Relaxed surfaces of Ti3Re2O10 (P42/mnm)

Miller indices refer to the conventional cell with roughly a = 4.7 Å, c = 14.5 Å. A slab's termination, or an adsorbate's site, needn't be the most stable one. Unless it was free, the lattice is the bulk crystal's, which may come from another functional.

A (110) slab with N added as an adsorbate (1 N, 60 O, 12 Re and 18 Ti atoms, net moment 1.3 μB), relaxed in RPBE with the first 59 atoms held:
91
Lattice="6.79 0 0 0 14.4977 0 0 0 24.4706" pbc="T T F"
O 0 0 5.953
O 0 2.82 6.262
O 0 11.678 6.262
O 0 5.749 6.387
O 0 8.749 6.388
O 2.082 1.444 7.405
O 4.708 1.444 7.405
Ti 0 4.193 7.401
Ti 0 7.249 7.418
Ti 0 10.304 7.401
O 2.082 13.054 7.405
O 4.708 13.054 7.405
Re 0 1.228 7.465
O 2.136 4.361 7.49
O 4.654 4.361 7.49
O 2.136 10.137 7.491
O 4.654 10.137 7.491
Re 0 13.27 7.466
Ti 3.395 0 7.567
O 1.923 7.249 7.598
O 4.867 7.249 7.598
Re 3.395 5.955 7.686
Re 3.395 8.543 7.686
Ti 3.395 2.927 7.807
Ti 3.395 11.571 7.807
O 0 2.805 8.871
O 0 11.693 8.871
O 0 0 9.03
O 0 5.864 9.1
O 0 8.634 9.1
O 3.395 0 9.439
O 3.395 5.788 9.612
O 3.395 8.71 9.612
O 3.395 2.81 9.669
O 3.395 11.688 9.67
Ti 0 0 10.985
Re 3.395 1.255 10.985
O 1.367 1.446 10.985
O 5.423 1.446 10.985
Ti 0 2.923 10.985
O 1.327 4.384 10.985
Ti 3.395 4.394 10.985
O 5.463 4.384 10.985
Re 0 5.955 10.985
O 1.491 7.249 10.985
Ti 3.395 7.249 10.985
O 5.299 7.249 10.985
Re 0 8.544 10.985
O 1.327 10.114 10.985
Ti 3.395 10.104 10.985
O 5.463 10.114 10.985
Ti 0 11.575 10.985
O 1.367 13.052 10.985
O 5.423 13.052 10.985
Re 3.395 13.243 10.985
O 3.395 2.81 12.301
O 3.395 11.688 12.301
O 3.395 5.788 12.359
O 3.395 8.71 12.359
O 3.395 0 12.524
O 0 5.913 12.879
O 0 8.617 12.856
O 0 14.491 12.94
O 0 11.685 13.093
O 0 2.804 13.186
Ti 3.395 2.959 14.167
Re 3.395 5.652 14.207
Ti 3.395 11.55 14.159
Ti 3.395 0.013 14.415
Re 0 1.19 14.537
Ti 0 7.169 14.547
O 2.097 10.212 14.499
O 4.693 10.212 14.499
Re 0 13.239 14.5
O 2.06 1.393 14.563
O 4.73 1.393 14.563
O 2.117 7.138 14.554
O 4.673 7.138 14.554
Ti 0 10.289 14.572
O 2.075 13.068 14.557
O 4.715 13.068 14.557
Ti 0 4.091 14.723
O 2.053 4.266 14.651
O 4.737 4.266 14.651
Re 3.395 8.692 14.917
O 0 8.7 15.524
O 0 5.731 15.623
O 0 11.668 15.708
O 0 2.712 15.839
O 0 14.444 16.027
N 3.395 8.735 16.576

A (110) slab (60 O, 12 Re and 18 Ti atoms), relaxed in RPBE with the first 59 atoms held:
90
Lattice="6.79 0 0 0 14.4977 0 0 0 24.4706" pbc="T T F"
O 0 0 5.953
O 0 2.82 6.262
O 0 11.678 6.262
O 0 5.749 6.387
O 0 8.749 6.388
O 2.082 1.444 7.405
O 4.708 1.444 7.405
Ti 0 4.193 7.401
Ti 0 7.249 7.418
Ti 0 10.304 7.401
O 2.082 13.054 7.405
O 4.708 13.054 7.405
Re 0 1.228 7.465
O 2.136 4.361 7.49
O 4.654 4.361 7.49
O 2.136 10.137 7.491
O 4.654 10.137 7.491
Re 0 13.27 7.466
Ti 3.395 0 7.567
O 1.923 7.249 7.598
O 4.867 7.249 7.598
Re 3.395 5.955 7.686
Re 3.395 8.543 7.686
Ti 3.395 2.927 7.807
Ti 3.395 11.571 7.807
O 0 2.805 8.871
O 0 11.693 8.871
O 0 0 9.03
O 0 5.864 9.1
O 0 8.634 9.1
O 3.395 0 9.439
O 3.395 5.788 9.612
O 3.395 8.71 9.612
O 3.395 2.81 9.669
O 3.395 11.688 9.67
Ti 0 0 10.985
Re 3.395 1.255 10.985
O 1.367 1.446 10.985
O 5.423 1.446 10.985
Ti 0 2.923 10.985
O 1.327 4.384 10.985
Ti 3.395 4.394 10.985
O 5.463 4.384 10.985
Re 0 5.955 10.985
O 1.491 7.249 10.985
Ti 3.395 7.249 10.985
O 5.299 7.249 10.985
Re 0 8.544 10.985
O 1.327 10.114 10.985
Ti 3.395 10.104 10.985
O 5.463 10.114 10.985
Ti 0 11.575 10.985
O 1.367 13.052 10.985
O 5.423 13.052 10.985
Re 3.395 13.243 10.985
O 3.395 2.81 12.301
O 3.395 11.688 12.301
O 3.395 5.788 12.359
O 3.395 8.71 12.359
O 3.395 0 12.531
O 0 0 12.941
O 0 5.864 12.87
O 0 8.633 12.87
O 0 2.805 13.099
O 0 11.693 13.101
Ti 3.395 2.926 14.163
Ti 3.395 11.572 14.163
Re 3.395 5.955 14.283
Re 3.395 8.543 14.284
Ti 3.395 0 14.404
O 1.923 7.249 14.372
O 4.867 7.249 14.372
Re 0 1.229 14.505
O 2.136 4.362 14.482
O 4.654 4.362 14.482
O 2.136 10.137 14.481
O 4.654 10.137 14.481
Re 0 13.272 14.506
O 2.08 1.444 14.564
O 4.71 1.444 14.564
Ti 0 4.197 14.569
Ti 0 7.252 14.552
Ti 0 10.307 14.57
O 2.08 13.056 14.565
O 4.71 13.056 14.565
O 0 5.751 15.582
O 0 8.75 15.583
O 0 2.822 15.707
O 0 11.679 15.71
O 0 0.003 16.019
